Relaxed crystal structures

EuIr4Si2 (Cmmm), relaxed in r2SCAN:
{"group": "Cmmm", "cell": {"a": 4.058, "b": 14.003, "c": 3.978}, "sites": [["Eu", "2a", 0, 0, 0], ["Ir", "4i", 0, 0.3151, 0], ["Ir", "4j", 0, 0.1768, 0.5], ["Si", "4j", 0, 0.4089, 0.5]]}

IrAlSi (C2/m), relaxed in r2SCAN:
{"group": "C2/m", "cell": {"a": 9.111, "b": 2.981, "c": 7.501, "beta": 120.44}, "sites": [["Ir", "4i", 0.1602, 0, 0.2127], ["Al", "4i", 0.3948, 0, 0.1076], ["Si", "4i", 0.1368, 0, 0.5257]]}

IrAlSi (C2/m), relaxed in r2SCAN:
{"group": "C2/m", "cell": {"a": 8.805, "b": 2.957, "c": 7.554, "beta": 114.71}, "sites": [["Ir", "4i", 0.1407, 0, 0.1823], ["Si", "4i", 0.3927, 0, 0.1066], ["Al", "4i", 0.1502, 0, 0.5526]]}

IrAlSi (P4/nmm), relaxed in r2SCAN:
{"group": "P4/nmm", "origin": 1, "cell": {"a": 4.045, "c": 5.568}, "sites": [["Ir", "2a", 0, 0, 0], ["Si", "2c", 0, 0.5, 0.2661], ["Al", "2c", 0, 0.5, 0.7003]]}

EuIr4Al (Cmmm), relaxed in r2SCAN:
{"group": "Cmmm", "cell": {"a": 5.436, "b": 8.88, "c": 4.295}, "sites": [["Eu", "2a", 0, 0, 0], ["Ir", "4i", 0, 0.3473, 0], ["Ir", "4f", 0.25, 0.25, 0.5], ["Al", "2c", 0.5, 0, 0.5]]}

Ir3Al2Si4 (C2/m), relaxed in r2SCAN:
{"group": "C2/m", "cell": {"a": 8.639, "b": 10.012, "c": 7.236, "beta": 120.49}, "sites": [["Ir", "4i", 0.1661, 0, 0.2064], ["Ir", "8j", 0.1567, 0.3462, 0.208], ["Si", "4i", 0.3868, 0, 0.0925], ["Al", "8j", 0.4039, 0.3305, 0.1108], ["Si", "4i", 0.1432, 0, 0.5236], ["Si", "8j", 0.1537, 0.3283, 0.5502]]}

OsIr2Al2Si4 (C2/m), no spin, relaxed in r2SCAN:
{"group": "C2/m", "cell": {"a": 8.95, "b": 8.972, "c": 7.492, "beta": 120.07}, "sites": [["Os", "4i", 0.1675, 0, 0.2118], ["Ir", "8j", 0.1552, 0.3375, 0.2077], ["Si", "4i", 0.3856, 0, 0.0923], ["Al", "8j", 0.3982, 0.3354, 0.1125], ["Si", "4i", 0.1359, 0, 0.5176], ["Si", "8j", 0.1391, 0.3306, 0.5292]]}

Ir2Al3Si (Cm), relaxed in r2SCAN:
{"group": "Cm", "cell": {"a": 9.196, "b": 2.959, "c": 7.395, "beta": 118.01}, "sites": [["Ir", "2a", 0.156, 0, 0.206], ["Ir", "2a", 0.8557, 0, 0.8061], ["Al", "2a", 0.4024, 0, 0.1243], ["Al", "2a", 0.612, 0, 0.891], ["Si", "2a", 0.1627, 0, 0.5466], ["Al", "2a", 0.8717, 0, 0.4675]]}

Ir6Al7Si5 (Cm), no spin, relaxed in r2SCAN:
{"group": "Cm", "cell": {"a": 9.14, "b": 8.909, "c": 7.489, "beta": 119.84}, "sites": [["Ir", "2a", 0.157, 0, 0.209], ["Ir", "4b", 0.1481, 0.3291, 0.2037], ["Ir", "2a", 0.8342, 0, 0.7938], ["Ir", "4b", 0.8383, 0.3315, 0.7855], ["Al", "2a", 0.39, 0, 0.1034], ["Al", "4b", 0.3888, 0.3327, 0.1096], ["Al", "2a", 0.6009, 0, 0.8941], ["Al", "4b", 0.5984, 0.3361, 0.8833], ["Si", "2a", 0.1416, 0, 0.5291], ["Si", "4b", 0.1346, 0.3349, 0.5259], ["Al", "2a", 0.859, 0, 0.4699], ["Si", "4b", 0.857, 0.3301, 0.4667]]}
